Relaxed crystal structures

AgScSe2 (P-3m1), relaxed in r2SCAN+rVV10:
{"group": "P-3m1", "cell": {"a": 3.876, "c": 6.585}, "sites": [["Ag", "1b", 0, 0, 0.5], ["Sc", "1a", 0, 0, 0], ["Se", "2d", "1/3", "2/3", 0.2333]]}

YAgSe2 (P-3m1), relaxed in r2SCAN+rVV10:
{"group": "P-3m1", "cell": {"a": 4.054, "c": 6.658}, "sites": [["Ag", "1b", 0, 0, 0.5], ["Y", "1a", 0, 0, 0], ["Se", "2d", "1/3", "2/3", 0.2475]]}

AgPbBiSe3 (P3m1), relaxed in r2SCAN+rVV10:
{"group": "P3m1", "cell": {"a": 4.2, "c": 10.221}, "sites": [["Ag", "1a", 0, 0, 0], ["Se", "1b", "1/3", "2/3", 0.1464], ["Pb", "1c", "2/3", "1/3", 0.3082], ["Se", "1a", 0, 0, 0.5162], ["Bi", "1b", "1/3", "2/3", 0.6821], ["Se", "1c", "2/3", "1/3", 0.847]]}

YAgSe2 (R-3m), relaxed in r2SCAN+rVV10:
{"group": "R-3m", "cell": {"a": 4.136, "c": 19.227}, "sites": [["Ag", "3a", 0, 0, 0], ["Y", "3b", 0, 0, 0.5], ["Se", "6c", 0, 0, 0.249]]}

NaY2AgSe4 (P2/m), relaxed in r2SCAN+rVV10:
{"group": "P2/m", "cell": {"a": 7.12, "b": 4.115, "c": 7.08, "beta": 109.89}, "sites": [["Ag", "1a", 0, 0, 0], ["Na", "1e", 0.5, 0.5, 0], ["Y", "1f", 0, 0.5, 0.5], ["Y", "1g", 0.5, 0, 0.5], ["Se", "2m", 0.7539, 0, 0.2615], ["Se", "2n", 0.2503, 0.5, 0.258]]}

Ca2YAgSe4 (Cmmm), relaxed in r2SCAN+rVV10:
{"group": "Cmmm", "cell": {"a": 8.198, "b": 11.702, "c": 4.145}, "sites": [["Ag", "2a", 0, 0, 0], ["Y", "2b", 0.5, 0, 0], ["Ca", "4f", 0.25, 0.25, 0.5], ["Se", "4h", 0.2553, 0, 0.5], ["Se", "4i", 0, 0.2552, 0]]}

Ca2LuAgSe4 (Cmmm), relaxed in r2SCAN+rVV10:
{"group": "Cmmm", "cell": {"a": 8.191, "b": 11.621, "c": 4.1}, "sites": [["Ag", "2a", 0, 0, 0], ["Lu", "2b", 0.5, 0, 0], ["Ca", "4f", 0.25, 0.25, 0.5], ["Se", "4h", 0.2602, 0, 0.5], ["Se", "4i", 0, 0.2576, 0]]}

Sr2AgBiSe4 (Cmmm), relaxed in r2SCAN+rVV10:
{"group": "Cmmm", "cell": {"a": 8.521, "b": 12.155, "c": 4.275}, "sites": [["Ag", "2a", 0, 0, 0], ["Bi", "2b", 0.5, 0, 0], ["Sr", "4f", 0.25, 0.25, 0.5], ["Se", "4h", 0.2492, 0, 0.5], ["Se", "4i", 0, 0.2541, 0]]}
